Relaxed point defects in YScO4 (Cm)

Each is one defect in a periodic cell, named by the atoms that it adds and removes. Nearby atoms may have rearranged, and its site needn't be the most stable one. Unless it was free, the lattice is the bulk crystal's, which may come from another functional.

Y in place of one O atom (O51Sc13Y14, charge -1), loosely relaxed in r2SCAN:
78
Lattice="6.6865 7.1166 -0.0173 7.2988 -3.5583 -5.931 -2.731 8.8957 -5.905" pbc="T T T"
O 9.854 10.707 -11.412
O 4.322 5.416 -9.712
O 11.502 9.363 -9.699
O 4.53 8.884 -9.586
O 7.833 10.622 -9.567
O 7.676 6.923 -9.548
Sc 6.27 5.353 -9.322
Sc 9.899 10.755 -9.272
Sc 3.267 7.183 -9.185
Sc 6.643 8.863 -9.174
Sc 11.077 7.492 -9.065
Sc 6.662 12.38 -9.013
Y 9.145 5.444 -8.683
O 6.112 0.395 -8.083
O 9.408 9.111 -8.041
O 6.06 3.688 -7.894
O 2.637 5.339 -7.936
O 5.922 7.068 -7.933
O 2.678 8.915 -7.852
O 5.99 10.598 -7.879
O 6.028 14.202 -7.847
O 4.696 3.551 -7.364
O 10.231 3.882 -7.404
O 10.333 6.832 -7.421
O 8.094 8.839 -7.434
O 8.228 1.865 -7.295
O 4.574 7.1 -7.334
O 4.654 10.668 -7.27
O 1.357 5.32 -7.215
O 1.382 8.935 -7.158
O 8.142 5.351 -6.888
Y 7.222 0.03 -6.051
Y 10.43 1.857 -6.056
Y 3.942 1.652 -6.03
Y 3.96 5.245 -5.979
Y 7.286 3.623 -5.883
Y 0.653 7.14 -5.867
Y 7.345 7.083 -5.919
Y 3.939 8.888 -5.908
Y 7.352 10.588 -5.948
Y 3.989 12.522 -5.945
Y 10.395 5.338 -5.777
Y 0.629 10.698 -5.828
O 5.924 -1.688 -5.488
O 2.803 3.427 -5.454
O -0.787 8.901 -5.475
O 9.372 -0.012 -5.387
O 6.065 1.783 -5.396
O 6.057 8.835 -5.42
O 6.046 5.384 -5.294
O 6.227 12.423 -5.323
O 2.831 7.056 -5.2
O 9.34 3.512 -5.078
O 9.42 7.206 -5.13
O 2.833 10.748 -5.127
O 0.779 3.302 -3.745
O 4.117 4.948 -3.704
O 4.031 1.719 -3.594
O 7.272 3.502 -3.561
O 7.41 7.1 -3.643
O 0.518 7.433 -3.64
O 4.08 8.928 -3.608
O 10.634 5.351 -3.512
Sc 2.797 3.361 -3.293
Sc 6.222 8.799 -3.287
Sc 6.073 1.774 -3.24
Sc 6.178 5.267 -3.204
Sc -0.344 5.502 -3.175
Sc 2.753 0.008 -3.118
Sc 3.592 6.786 -3.147
O 2.069 5.192 -2.288
O 5.372 6.925 -2.23
O 2.051 1.752 -1.887
O 5.387 3.474 -1.896
O 0.663 1.8 -1.422
O 4.018 3.508 -1.363
O 7.408 5.321 -1.377
Y 6.478 7.147 -0.23

Y in place of one O atom (O51Sc13Y14, charge -3), loosely relaxed in r2SCAN:
78
Lattice="6.6865 7.1166 -0.0173 7.2988 -3.5583 -5.931 -2.731 8.8957 -5.905" pbc="T T T"
O 9.994 10.647 -11.279
O 7.748 7.202 -9.664
O 7.819 10.767 -9.653
O 4.485 5.341 -9.615
O 4.512 8.9 -9.578
O 11.318 8.92 -9.534
Sc 6.488 5.531 -9.28
Sc 6.595 8.963 -9.252
Sc 3.314 7.119 -9.203
Sc 6.607 12.432 -9.226
Sc 10.098 7.042 -9.067
Sc 10.106 10.678 -9.106
O 12.718 6.992 -8.053
O 9.346 8.901 -8.065
O 2.626 5.337 -7.95
O 5.911 7.287 -8.017
Y 8.682 3.79 -7.888
O 2.621 8.826 -7.854
O 5.969 10.647 -7.925
O 6.017 14.155 -7.922
O 9.235 5.936 -7.694
O 6.946 4.979 -7.413
O 4.591 7.127 -7.403
O 8.015 8.907 -7.441
O 1.283 5.304 -7.346
O 11.457 7.172 -7.318
O 7.361 2.068 -7.236
O 4.661 3.507 -7.171
O 10.825 3.67 -7.165
O 1.295 8.841 -7.217
O 4.663 10.593 -7.246
O 4.746 14.124 -7.176
Y 7.469 6.918 -6.245
Y 3.992 5.25 -6.057
Y 7.172 0.123 -6.032
Y 10.573 1.846 -6.008
Y 3.837 1.858 -5.966
Y 10.64 5.421 -5.951
Y 7.241 10.58 -5.965
Y 0.575 7.066 -5.865
Y 3.965 8.79 -5.874
Y 0.567 10.704 -5.935
Y 3.941 12.395 -5.839
Y 6.679 3.536 -5.746
O 9.308 0.098 -5.48
O 6.145 8.718 -5.465
O -0.698 8.94 -5.506
O 6.088 -1.76 -5.405
O 8.997 3.72 -5.428
O 9.518 7.18 -5.354
O 6.095 12.347 -5.402
O 2.623 3.589 -5.341
O 2.734 10.581 -5.287
O 6.072 5.635 -5.214
O 2.775 6.967 -5.212
O 5.829 1.645 -5.132
O 4.39 4.818 -3.795
O 7.595 7.108 -3.763
O 0.563 3.456 -3.663
O 10.64 5.287 -3.676
O 0.103 7.175 -3.714
O 4.103 8.79 -3.654
O 3.896 1.79 -3.51
O 7.225 3.418 -3.54
Sc 6.247 8.717 -3.33
Sc 2.813 0.033 -3.237
Sc 2.737 3.586 -3.235
Sc -0.597 5.167 -3.214
Sc 6.429 5.324 -3.21
Sc 3.831 6.686 -3.2
Sc 5.969 1.724 -3.107
O 2.321 5.427 -2.505
O 5.627 6.919 -2.309
O 2.025 1.81 -1.983
O 5.398 3.448 -1.811
O 0.672 1.81 -1.397
O 4.029 3.579 -1.304
Y 6.574 7.111 -0.178

Y in place of one O atom (O51Sc13Y14, charge +2, atomic moments summing to 0.9 μB), loosely relaxed in r2SCAN:
78
Lattice="6.6865 7.1166 -0.0173 7.2988 -3.5583 -5.931 -2.731 8.8957 -5.905" pbc="T T T"
O 9.908 10.63 -11.396
O 4.256 5.425 -9.757
O 7.627 6.923 -9.579
O 4.527 8.894 -9.565
O 11.568 9.413 -9.648
O 7.84 10.625 -9.549
Sc 6.207 5.359 -9.448
Sc 9.891 10.782 -9.313
Sc 3.255 7.19 -9.174
Sc 6.607 8.875 -9.18
Sc 10.977 7.611 -8.995
Sc 6.68 12.367 -9.039
Y 9.076 5.547 -8.831
O 6.108 0.297 -8.187
O 9.467 9.116 -8.057
O 5.915 7.052 -7.983
O 2.655 5.357 -7.935
O 5.998 10.589 -7.874
O 5.952 14.183 -7.877
O 5.923 3.793 -7.832
O 2.678 8.887 -7.805
O 4.675 3.532 -7.351
O 10.279 6.829 -7.352
O 8.183 8.817 -7.429
O 8.202 1.896 -7.323
O 4.625 7.11 -7.266
O 4.657 10.654 -7.279
O 1.375 5.357 -7.215
O 11.264 3.642 -7.099
O 1.374 8.925 -7.137
O 8.222 5.212 -6.964
Y 7.214 0.038 -6.021
Y 10.501 1.796 -5.997
Y 7.212 7.006 -6.023
Y 7.401 10.611 -6.01
Y 3.821 1.558 -5.897
Y 7.301 3.526 -5.886
Y 3.903 5.303 -5.941
Y 0.604 7.154 -5.884
Y 3.952 8.922 -5.866
Y 0.581 10.698 -5.871
Y 4.017 12.503 -5.92
Y 10.39 5.295 -5.782
O -0.861 8.914 -5.549
O 5.918 -1.605 -5.422
O 9.349 -0.033 -5.367
O 5.981 1.747 -5.414
O 2.853 3.442 -5.414
O 6.101 8.901 -5.362
O 6.228 12.418 -5.383
O 6.043 5.27 -5.317
O 9.35 3.479 -5.144
O 2.822 7.09 -5.109
O 9.137 7.132 -5.005
O 2.801 10.76 -5.045
O 0.825 3.559 -3.757
O 3.978 1.655 -3.575
O 7.289 3.379 -3.597
O 4.136 5.025 -3.63
O 0.435 7.448 -3.644
O 10.614 5.356 -3.516
O 7.137 7.05 -3.543
O 4.026 8.956 -3.535
Sc 2.822 3.407 -3.262
Sc -0.233 5.391 -3.263
Sc 6.149 9.196 -3.269
Sc 6.059 1.681 -3.232
Sc 6.163 4.989 -3.235
Sc 3.678 6.854 -3.093
Sc 2.763 -0.034 -3.025
O 5.872 7.092 -2.729
O 2.121 5.389 -2.243
O 1.992 1.766 -1.959
O 5.371 3.394 -1.898
O 0.62 1.844 -1.453
O 4.001 3.493 -1.389
O 7.325 5.303 -1.414
Y 6.306 7.18 -0.281

Y in place of one O atom (O51Sc13Y14, charge -2, atomic moments summing to 0.9 μB), loosely relaxed in r2SCAN:
78
Lattice="6.6865 7.1166 -0.0173 7.2988 -3.5583 -5.931 -2.731 8.8957 -5.905" pbc="T T T"
O 9.995 10.648 -11.279
O 7.75 7.203 -9.657
O 7.828 10.754 -9.655
O 4.485 5.347 -9.604
O 4.517 8.901 -9.574
O 11.3 8.913 -9.538
Sc 6.488 5.535 -9.251
Sc 6.601 8.96 -9.251
Sc 3.306 7.136 -9.212
Sc 6.62 12.421 -9.236
Sc 10.066 7.044 -9.072
Sc 10.098 10.666 -9.125
O 9.335 8.893 -8.063
O 2.605 5.338 -8.019
O 12.725 6.995 -8.037
O 5.909 7.285 -8.002
Y 8.675 3.768 -7.875
O 2.614 8.832 -7.861
O 5.976 10.651 -7.933
O 6.005 14.155 -7.922
O 9.225 5.91 -7.713
O 4.583 7.129 -7.403
O 8.014 8.88 -7.419
O 6.95 4.997 -7.339
O 1.301 5.311 -7.331
O 11.445 7.162 -7.338
O 4.672 10.599 -7.251
O 7.418 2.048 -7.238
O 4.656 3.515 -7.167
O 10.819 3.663 -7.187
O 1.284 8.841 -7.231
O 4.765 14.129 -7.12
Y 7.454 6.917 -6.212
Y 3.864 5.257 -6.126
Y 7.181 0.121 -6.022
Y 3.839 1.845 -5.986
Y 10.579 1.836 -6.011
Y 10.632 5.423 -5.965
Y 7.232 10.579 -5.97
Y 3.971 8.805 -5.886
Y 0.568 10.704 -5.936
Y 0.561 7.082 -5.842
Y 3.935 12.379 -5.84
Y 6.679 3.518 -5.746
O 9.316 0.092 -5.484
O 6.164 8.706 -5.454
O -0.69 8.951 -5.478
O 6.082 -1.756 -5.404
O 9.014 3.706 -5.427
O 9.509 7.182 -5.374
O 6.099 12.342 -5.388
O 2.62 3.578 -5.32
O 2.724 10.575 -5.29
O 5.901 5.587 -5.175
O 2.763 7.014 -5.203
O 5.829 1.635 -5.138
O 4.489 4.893 -3.831
O 7.599 7.036 -3.814
O 10.623 5.298 -3.685
O 0.071 7.173 -3.681
O 4.141 8.816 -3.658
O 0.576 3.449 -3.65
O 3.89 1.798 -3.525
O 7.224 3.434 -3.539
Sc 2.835 0.018 -3.258
Sc 6.257 8.736 -3.313
Sc 2.678 3.525 -3.233
Sc -0.624 5.167 -3.212
Sc 3.891 6.769 -3.214
Sc 5.97 1.725 -3.105
Sc 6.54 5.367 -3.127
O 2.406 5.424 -2.615
O 5.668 6.952 -2.28
O 2.017 1.781 -2.003
O 5.392 3.459 -1.826
O 0.678 1.809 -1.389
O 4.017 3.576 -1.326
Y 6.584 7.122 -0.142

Sc in place of one O atom (O51Sc14Y13, charge +1), loosely relaxed in r2SCAN:
78
Lattice="6.6865 7.1166 -0.0173 7.2988 -3.5583 -5.931 -2.731 8.8957 -5.905" pbc="T T T"
O 9.951 10.701 -11.38
O 4.406 5.426 -9.662
O 11.532 9.316 -9.717
O 4.547 8.9 -9.569
O 7.87 10.621 -9.563
O 7.82 6.902 -9.5
Sc 6.354 5.331 -9.269
Sc 9.963 10.756 -9.252
Sc 3.27 7.182 -9.157
Sc 10.893 7.533 -9.131
Sc 6.649 8.882 -9.137
Sc 6.673 12.389 -9.088
Sc 9.059 5.664 -8.566
O 12.706 7.297 -8.293
O 6.128 3.636 -7.965
O 2.644 5.343 -7.967
O 9.424 9.103 -8.031
O 5.991 7.065 -7.942
O 2.674 8.914 -7.88
O 6.004 10.622 -7.901
O 5.974 14.228 -7.859
O 4.757 3.516 -7.429
O 10.303 6.807 -7.401
O 8.115 8.827 -7.414
O 8.098 1.789 -7.309
O 11.143 3.649 -7.292
O 1.341 5.319 -7.293
O 4.652 7.106 -7.327
O 4.663 10.667 -7.304
O 1.379 8.929 -7.192
O 8.244 5.274 -6.884
Y 13.827 3.62 -6.059
Y 7.255 0.002 -5.98
Y 3.881 1.624 -5.99
Y 10.556 1.727 -5.958
Y 3.994 5.217 -6.041
Y 7.377 10.616 -5.971
Y 4.059 12.542 -6.003
Y 7.282 3.563 -5.903
Y 0.683 7.131 -5.902
Y 7.262 7.072 -5.873
Y 3.904 8.905 -5.924
Y 10.406 5.335 -5.758
Y 0.665 10.671 -5.831
O 5.935 -1.676 -5.412
O 6.027 1.737 -5.414
O 2.827 3.444 -5.445
O 2.837 6.981 -5.413
O -0.722 8.85 -5.392
O 9.401 -0.086 -5.329
O 6.056 5.321 -5.318
O 6.013 8.915 -5.342
O 6.266 12.462 -5.333
O 9.396 3.456 -5.238
O 2.859 10.828 -5.239
O 9.301 7.174 -5.087
O 0.811 3.432 -3.728
O 4.023 5.126 -3.694
O 3.997 1.716 -3.6
O 7.276 3.536 -3.602
O 7.177 7.125 -3.554
O 3.677 8.866 -3.619
O 10.598 5.341 -3.532
O 0.938 7.472 -3.539
Sc 2.818 3.398 -3.273
Sc 3.045 6.808 -3.344
Sc 6.06 1.77 -3.247
Sc -0.384 5.34 -3.2
Sc 6.091 5.278 -3.239
Sc 6.127 8.99 -3.247
Sc 2.666 0.009 -3.089
O 2.08 5.248 -2.101
O 5.147 7.17 -2.094
O 5.383 3.514 -1.964
O 2.033 1.755 -1.881
O 0.647 1.811 -1.411
O 4.032 3.497 -1.387
O 7.338 5.407 -1.423

Sc in place of one O atom (O51Sc14Y13, charge +3), relaxed in r2SCAN:
78
Lattice="6.6865 7.1166 -0.0173 7.2988 -3.5583 -5.931 -2.731 8.8957 -5.905" pbc="T T T"
O 9.97 10.692 -11.334
O 6.683 8.8 -11.198
O 4.398 5.39 -9.63
O 11.418 9.151 -9.645
O 8.094 6.852 -9.477
O 4.546 8.927 -9.544
O 7.886 10.625 -9.535
Sc 6.309 5.354 -9.256
Sc 3.28 7.191 -9.151
Sc 10.406 7.557 -9.244
Sc 9.934 10.754 -9.205
Sc 6.619 8.95 -9.108
Sc 6.697 12.434 -9.096
Sc 9.023 5.3 -8.727
O 6.061 3.642 -7.967
O 6.021 7.072 -7.988
O 12.496 7.109 -8.042
O 9.365 8.976 -7.96
O 2.621 5.359 -7.945
O 2.67 8.922 -7.895
O 6 10.666 -7.905
O 5.983 14.27 -7.882
O 8.059 1.774 -7.358
O 4.699 3.524 -7.419
O 4.68 7.102 -7.368
O 8.02 8.85 -7.39
O 11.157 3.644 -7.306
O 1.313 5.331 -7.283
O 11.197 7.054 -7.319
O 4.669 10.681 -7.297
O 1.367 8.924 -7.225
O 8.435 5.353 -6.919
Y 3.992 5.24 -6.048
Y 4.037 12.554 -6.017
Y 7.26 0.009 -5.928
Y 10.585 1.721 -5.929
Y 3.951 1.779 -5.898
Y 7.356 3.591 -5.929
Y 0.664 7.133 -5.927
Y 7.299 7.09 -5.926
Y 3.892 8.905 -5.944
Y 7.276 10.649 -5.934
Y 0.643 10.67 -5.887
Y 10.501 5.359 -5.77
O 6 -1.711 -5.374
O 6.093 1.808 -5.388
O 2.703 3.51 -5.374
O 6.093 5.321 -5.379
O 2.839 6.99 -5.356
O -0.719 8.889 -5.354
O 9.455 3.476 -5.253
O 5.984 8.879 -5.332
O 2.824 10.826 -5.344
O 6.185 12.514 -5.322
O 9.399 7.215 -5.242
O 4.085 5.048 -3.723
O 3.98 1.765 -3.596
O 0.56 3.513 -3.616
O 7.325 3.562 -3.621
O 10.605 5.378 -3.566
O 7.235 7.134 -3.614
O 3.605 8.912 -3.57
O 0.789 7.278 -3.545
Sc 6.161 5.252 -3.275
Sc 3.144 6.658 -3.324
Sc 6.082 8.893 -3.253
Sc 2.699 0.026 -3.164
Sc 6.078 1.802 -3.236
Sc 2.729 3.405 -3.238
Sc -0.497 5.373 -3.223
O 5.131 7.135 -2.153
O 2.078 5.212 -2.068
O 5.396 3.53 -1.974
O 2 1.761 -1.928
O 0.626 1.805 -1.421
O 4.037 3.523 -1.424
O 7.35 5.425 -1.442
Y 6.538 7.163 -0.123

Sc in place of one O atom (O51Sc14Y13, charge +5), loosely relaxed in r2SCAN:
78
Lattice="6.6865 7.1166 -0.0173 7.2988 -3.5583 -5.931 -2.731 8.8957 -5.905" pbc="T T T"
O 9.87 10.529 -11.189
O 4.76 5.394 -9.707
O 7.826 6.967 -9.631
O 4.419 8.896 -9.455
O 11.284 8.888 -9.509
O 7.825 10.619 -9.526
Sc 6.726 12.366 -9.162
Sc 3.407 7.067 -9.112
Sc 10.058 7.091 -9.139
Sc 6.601 8.875 -9.105
Sc 9.94 10.549 -9.11
Sc 6.712 5.346 -8.919
O 9.368 5.311 -7.985
O 9.315 8.835 -7.971
O 6.041 0.035 -7.942
O 6.043 3.551 -7.876
O 2.707 5.274 -7.944
O 5.953 10.638 -7.905
O 5.985 7.144 -7.824
O 2.3 8.902 -7.784
O 5.954 14.013 -7.693
O 4.673 3.655 -7.391
O 1.365 5.286 -7.359
O 11.399 7.128 -7.351
O 7.986 8.845 -7.367
O 8.048 1.822 -7.326
O 4.616 7.11 -7.309
O 4.63 10.666 -7.265
O 8.099 5.349 -7.249
O 0.912 8.904 -7.201
O 4.641 14.289 -7.06
Y 4.042 1.889 -6.057
Y 10.597 5.307 -6.066
Y 10.49 1.722 -5.964
Y 7.297 10.624 -5.951
Y 7.219 0.037 -5.892
Y 7.336 3.586 -5.907
Y 3.994 5.337 -5.934
Y 0.741 6.925 -5.898
Y 7.391 7.135 -5.916
Y 3.977 8.884 -5.92
Y 0.718 10.832 -5.851
Y 13.424 3.494 -5.825
Y 3.994 12.421 -5.831
O 9.608 7.172 -5.494
O 6.131 1.845 -5.355
O 9.465 3.548 -5.378
O 2.735 3.577 -5.394
O 5.982 -1.721 -5.323
O 9.34 -0.027 -5.299
O 6.128 5.396 -5.315
O 2.788 7.099 -5.329
O 6.1 8.832 -5.309
O 2.77 10.667 -5.307
O 6.131 12.408 -5.312
O 0.552 7.302 -3.751
O 4.079 1.918 -3.693
O 10.7 5.252 -3.667
Sc 3.463 0.042 -3.579
O 0.633 3.535 -3.62
O 7.32 3.592 -3.609
O 3.965 5.314 -3.645
O 7.699 7.135 -3.648
O 3.967 8.911 -3.622
Sc 2.721 3.618 -3.285
Sc 5.973 5.206 -3.266
Sc 2.76 7.145 -3.259
Sc 6.011 9.054 -3.266
Sc 6.167 1.888 -3.213
Sc -0.596 5.359 -3.196
O 5.554 7.109 -2.191
O 2.047 5.414 -2.089
Sc 1.515 0.007 -1.866
O 5.403 3.593 -1.925
O 1.997 2.01 -1.763
O 4.029 3.569 -1.434
O 4.286 7.072 -1.413
O 0.64 1.739 -1.222

Sc in place of one O atom (O51Sc14Y13, charge -1), loosely relaxed in r2SCAN:
78
Lattice="6.6865 7.1166 -0.0173 7.2988 -3.5583 -5.931 -2.731 8.8957 -5.905" pbc="T T T"
O 9.877 10.733 -11.416
O 4.39 5.417 -9.698
O 11.48 9.315 -9.711
O 4.548 8.895 -9.595
O 7.862 10.629 -9.574
O 7.869 6.845 -9.502
Sc 6.377 5.346 -9.299
Sc 9.938 10.765 -9.278
Sc 3.295 7.173 -9.178
Sc 6.672 8.882 -9.159
Sc 10.888 7.469 -9.118
Sc 6.67 12.398 -9.018
Sc 9.114 5.393 -8.476
O 6.015 0.275 -8.157
O 9.419 9.101 -8.054
O 5.98 7.094 -7.957
O 6.091 3.635 -7.928
O 2.659 5.337 -7.941
O 2.692 8.914 -7.877
O 6.013 10.605 -7.892
O 6.037 14.22 -7.834
O 4.725 3.527 -7.388
O 10.142 3.918 -7.416
O 10.238 6.774 -7.433
O 4.63 7.105 -7.356
O 8.109 8.852 -7.427
O 8.182 1.81 -7.298
O 4.676 10.67 -7.287
O 1.371 5.321 -7.231
O 1.408 8.932 -7.161
O 8.054 5.362 -6.901
Y 10.454 1.844 -6.054
Y 7.246 0.019 -6.029
Y 3.925 1.629 -6.044
Y 3.985 5.226 -5.997
Y 4.026 12.543 -5.973
Y 7.282 3.614 -5.876
Y 7.324 7.11 -5.89
Y 3.913 8.895 -5.919
Y 7.356 10.607 -5.943
Y 10.417 5.332 -5.763
Y 0.701 7.148 -5.836
Y 0.684 10.685 -5.806
O 5.942 -1.695 -5.475
O 2.808 3.412 -5.458
O 9.411 -0.04 -5.357
O 6.056 1.766 -5.414
O -0.74 8.897 -5.445
O 6.025 8.877 -5.372
O 6.048 5.391 -5.28
O 2.868 7.002 -5.3
O 6.248 12.454 -5.328
O 2.876 10.809 -5.248
O 9.342 3.505 -5.088
O 9.406 7.181 -5.121
O 0.768 3.365 -3.729
O 4.077 4.982 -3.707
O 4.028 1.72 -3.605
O 7.268 3.521 -3.564
O 7.388 7.153 -3.62
O 0.678 7.454 -3.588
O 3.885 8.921 -3.639
O 10.649 5.34 -3.508
Sc 2.801 3.367 -3.285
Sc 6.073 1.785 -3.243
Sc 6.137 5.315 -3.201
Sc -0.386 5.404 -3.18
Sc 3.467 6.818 -3.188
Sc 6.121 8.861 -3.247
Sc 2.742 0.013 -3.107
O 2.081 5.156 -2.217
O 5.293 6.977 -2.238
O 2.061 1.76 -1.872
O 5.396 3.502 -1.92
O 0.665 1.81 -1.429
O 4.034 3.507 -1.366
O 7.404 5.37 -1.4
Y 6.51 7.156 -0.219

Sc in place of one O atom (O51Sc14Y13, charge +2, atomic moments summing to 0.9 μB), loosely relaxed in r2SCAN:
78
Lattice="6.6865 7.1166 -0.0173 7.2988 -3.5583 -5.931 -2.731 8.8957 -5.905" pbc="T T T"
O 9.956 10.722 -11.373
O 6.684 8.795 -11.209
O 11.487 9.291 -9.722
O 4.443 5.421 -9.64
O 4.562 8.915 -9.554
O 7.886 10.628 -9.553
O 8.024 6.867 -9.473
Sc 6.4 5.349 -9.253
Sc 10.652 7.612 -9.238
Sc 9.957 10.79 -9.244
Sc 3.291 7.185 -9.144
Sc 6.656 8.922 -9.117
Sc 6.674 12.399 -9.076
Sc 9.145 5.521 -8.563
O 12.554 7.228 -8.276
O 6.11 3.638 -7.969
O 2.641 5.353 -7.954
O 6.033 7.075 -7.968
O 9.421 9.073 -8.025
O 2.678 8.92 -7.896
O 6.01 10.639 -7.901
O 5.976 14.249 -7.863
O 4.742 3.506 -7.433
O 10.535 6.805 -7.378
O 8.106 8.835 -7.408
O 8.062 1.767 -7.337
O 11.097 3.667 -7.316
O 1.336 5.32 -7.286
O 4.693 7.094 -7.349
O 4.673 10.675 -7.304
O 1.385 8.935 -7.206
O 8.325 5.306 -6.854
Y 3.909 1.655 -5.961
Y 10.569 1.726 -5.952
Y 13.849 3.625 -6.046
Y 3.995 5.203 -6.044
Y 4.07 12.572 -6.046
Y 7.255 0.002 -5.946
Y 7.306 3.565 -5.908
Y 0.692 7.145 -5.912
Y 7.266 7.075 -5.884
Y 3.906 8.897 -5.947
Y 7.326 10.632 -5.949
Y 0.681 10.667 -5.846
Y 10.444 5.319 -5.707
O 5.963 -1.693 -5.379
O 6.043 1.754 -5.404
O 2.765 3.445 -5.409
O 2.843 6.964 -5.421
O -0.697 8.881 -5.368
O 6.065 5.312 -5.342
O 6.007 8.902 -5.348
O 2.873 10.85 -5.312
O 6.244 12.503 -5.325
O 9.406 3.443 -5.226
O 9.325 7.177 -5.128
O 0.675 3.487 -3.668
O 4.034 5.082 -3.708
O 3.675 8.846 -3.653
O 3.978 1.733 -3.599
O 7.284 3.546 -3.6
O 7.175 7.129 -3.576
O 10.602 5.346 -3.512
O 0.929 7.426 -3.515
Sc 3.063 6.734 -3.362
Sc 2.764 3.397 -3.25
Sc 6.103 5.269 -3.255
Sc 6.032 8.935 -3.251
Sc 6.057 1.78 -3.245
Sc -0.459 5.357 -3.207
Sc 2.668 0.02 -3.104
O 2.069 5.216 -2.077
O 5.112 7.162 -2.092
O 5.383 3.519 -1.975
O 2.001 1.764 -1.891
O 0.613 1.818 -1.425
O 4.033 3.504 -1.403
O 7.338 5.443 -1.436

O in place of one Y atom (O53Sc13Y12, charge +1, atomic moments summing to 1.7 μB), loosely relaxed in r2SCAN:
78
Lattice="6.6865 7.1166 -0.0173 7.2988 -3.5583 -5.931 -2.731 8.8957 -5.905" pbc="T T T"
O 10.031 10.879 -11.158
O 11.152 11.83 -11.099
O 4.521 5.158 -9.696
O 11.221 8.931 -9.564
O 7.91 10.613 -9.563
O 7.989 7.164 -9.501
O 4.574 8.937 -9.499
Sc 6.817 5.315 -9.186
Sc 10.07 7.111 -9.164
Sc 3.247 7.177 -9.184
Sc 6.676 12.442 -9.164
Sc 6.667 8.882 -9.143
Sc 9.938 10.571 -9.01
O 9.387 5.292 -7.967
O 5.987 7.051 -7.999
O 2.607 8.92 -7.952
O 6.021 -0.033 -7.943
O 6.006 3.559 -7.939
O 2.64 5.332 -7.946
O 9.336 8.859 -7.858
O 5.993 10.696 -7.911
O 5.932 14.245 -7.9
O 4.633 7.054 -7.416
O 11.365 7.118 -7.36
O 1.266 8.929 -7.354
O 8.014 1.744 -7.323
O 4.668 3.571 -7.322
O 1.301 5.334 -7.339
O 8.062 5.306 -7.329
O 7.979 8.905 -7.313
O 4.651 10.733 -7.31
Y 7.292 3.54 -5.957
Y 10.646 5.332 -5.951
Y 3.94 5.353 -5.954
Y 7.295 7.101 -5.982
Y 3.931 8.907 -5.985
Y 7.258 -0.057 -5.878
Y 3.963 1.775 -5.897
Y 10.574 1.78 -5.942
Y 0.562 7.149 -5.917
Y 7.285 10.682 -5.936
Y 3.967 12.523 -5.911
Y 0.633 10.677 -5.845
O 9.406 -0.018 -5.363
O 6.085 1.773 -5.354
O 9.432 3.534 -5.383
O 2.744 3.577 -5.381
O 6.078 5.33 -5.403
O 2.716 7.128 -5.396
O 9.427 7.116 -5.389
O 6.059 8.885 -5.423
O 2.787 10.708 -5.357
O 5.975 -1.653 -5.26
O 6.065 12.451 -5.348
O -0.417 8.929 -5.229
O 7.307 3.565 -3.671
O 3.954 5.344 -3.66
O 7.288 7.125 -3.695
O 3.973 8.856 -3.673
O 3.918 1.814 -3.622
O 0.645 3.517 -3.633
O 10.556 5.332 -3.639
O 0.645 7.043 -3.609
Sc 2.715 -0.025 -3.271
Sc 2.775 3.602 -3.267
Sc 6.093 5.33 -3.287
Sc 2.722 7.101 -3.29
Sc 6.057 8.879 -3.32
Sc 6.086 1.802 -3.233
Sc -0.6 5.327 -3.208
O 5.392 3.594 -1.987
O 2.059 5.34 -1.991
O 5.368 7.094 -2.047
O 1.975 1.701 -1.898
O 0.684 1.799 -1.502
O 7.335 5.3 -1.524
O 4.057 3.592 -1.371
O 4.144 7.087 -1.41

O in place of one Y atom (O53Sc13Y12, charge -1), loosely relaxed in r2SCAN:
78
Lattice="6.6865 7.1166 -0.0173 7.2988 -3.5583 -5.931 -2.731 8.8957 -5.905" pbc="T T T"
O 9.929 10.531 -11.178
O 5.134 5.667 -11.067
O 4.765 5.379 -9.665
O 7.916 7.071 -9.592
O 11.301 8.847 -9.559
O 4.582 8.924 -9.505
O 7.853 10.663 -9.527
Sc 10.051 7.108 -9.211
Sc 3.258 7.205 -9.169
Sc 9.959 10.583 -9.209
Sc 6.664 12.445 -9.156
Sc 6.665 8.907 -9.149
Sc 6.874 5.326 -9.026
O 2.694 5.33 -7.978
O 9.347 5.336 -7.951
O 9.333 8.865 -7.951
O 5.991 14.184 -7.962
O 5.996 -0.028 -7.915
O 6.024 3.561 -7.926
O 6.015 7.108 -7.901
O 2.604 8.91 -7.884
O 5.982 10.676 -7.896
O 4.656 3.593 -7.385
O 4.65 7.084 -7.352
O 11.32 7.101 -7.381
O 7.986 1.76 -7.341
O 1.362 5.317 -7.342
O 8.048 5.323 -7.253
O 1.253 8.9 -7.293
O 7.991 8.863 -7.348
O 4.634 10.689 -7.304
Y 10.654 1.799 -5.959
Y 10.637 5.318 -5.954
Y 0.566 7.068 -5.977
Y 0.56 10.718 -5.956
Y 7.288 -0.102 -5.933
Y 3.969 1.752 -5.948
Y 7.291 3.518 -5.911
Y 3.942 5.326 -5.938
Y 7.288 7.109 -5.908
Y 3.938 8.911 -5.938
Y 7.281 10.649 -5.942
Y 3.944 12.542 -5.936
O 9.427 0.009 -5.357
O 6.087 1.746 -5.39
O 2.738 3.527 -5.404
O 9.419 3.548 -5.362
O 6.076 5.321 -5.367
O 2.714 7.109 -5.413
O 9.424 7.122 -5.38
O 6.069 8.878 -5.359
O 2.698 10.698 -5.405
O 6.103 12.444 -5.373
O 5.936 -1.612 -5.243
O -0.749 8.835 -5.249
O 3.983 1.779 -3.668
O 7.291 3.516 -3.662
O 0.625 3.57 -3.666
O 3.926 5.311 -3.676
O 0.651 7.147 -3.666
O 7.315 7.106 -3.663
O 3.913 8.921 -3.68
O 10.584 5.337 -3.624
Sc 6.077 1.797 -3.254
Sc 2.73 3.553 -3.262
Sc 2.769 7.095 -3.258
Sc 2.701 -0.007 -3.236
Sc -0.592 5.299 -3.222
Sc 6.078 5.372 -3.179
Sc 6.083 8.847 -3.184
O 2.062 1.813 -2.064
O 5.32 7.117 -2.133
O 5.367 3.565 -2.002
O 2.03 5.33 -2.016
O 0.728 1.836 -1.466
O 7.386 5.284 -1.458
O 4.014 7.116 -1.48
O 4.009 3.558 -1.438
